Trigonal CsK2Au3As2 from first principles

This crystal was built from CsRb2Au3As2 (R-3m; itself a constructed crystal) by replacing Rb by K.

HSE06: hybrid DFT (VASP), gave the structure
r2SCAN: meta-GGA DFT (VASP), relaxed for itself
PET-OMAD-S+D3(BJ): machine-learned potential, relaxed for itself

Computing times, on virtual CPUs of a shared Intel Xeon server
Method | k-points | One run
HSE06 (VASP) | 3×3×3 | not given
r2SCAN (VASP) | 5×5×5 | not given
rSCAN (GPAW) | 5×5×5 | 10 min on 4 CPUs
OFR2 (VASP) | 5×5×5 | not given
SCAN0 (VASP) | 3×3×3 | not given
PET-OMAD-S+D3(BJ) | n/a | under 1 s on 1 CPU
One run is the wall time to compute the 8-atom cell from scratch, at fixed geometry with those k-points, plus any analysis of its bands, orbitals and charges, which differs between methods. Semilocal runs correct the energies, forces and stresses of HSE06 (VASP) for a coarse k-mesh, and a single run's time leaves them out.

The HSE06 k-mesh is coarse, which can put its gap about 0.05 eV off.

The crystal is trigonal (R-3m). Its primitive cell in POSCAR format:
CsK2Au3As2
1.0
3.1602 1.8245 6.9127
-3.1602 1.8245 6.9127
0 -3.6491 6.9127
As K Cs Au
2 2 1 3
Direct
0.2493 0.2493 0.2493
0.7507 0.7507 0.7507
0.4137 0.4137 0.4137
0.5863 0.5863 0.5863
0 0 0
0 0 0.5
0.5 0 0
0 0.5 0

At 0 K, PET-OMAD-S+D3(BJ) finds no imaginary vibration in a supercell of 64 atoms.

Property | HSE06 | r2SCAN | PET-OMAD-S+D3(BJ)
Band gap (eV) | 1.72 | 1.37 | n/a
Formation energy (eV/atom) | −0.560 | −0.613 | −0.436
Volume per atom (Å³) | 29.89 | 29.17 | 25.71
Bulk modulus (GPa) | n/a | n/a | 34
Harmonic-mean electron mass (m_e) | n/a | 0.254 | n/a
Harmonic-mean hole mass (m_e) | n/a | 0.54 | n/a

SCAN0 typically makes a semiconductor's gap 0.7 eV too wide. The hybrid SCAN0 in the program VASP disagrees on the band gap, giving 2.52 eV. PBEsol in the program VASP disagrees on the harmonic-mean hole mass, giving 0.32 m_e.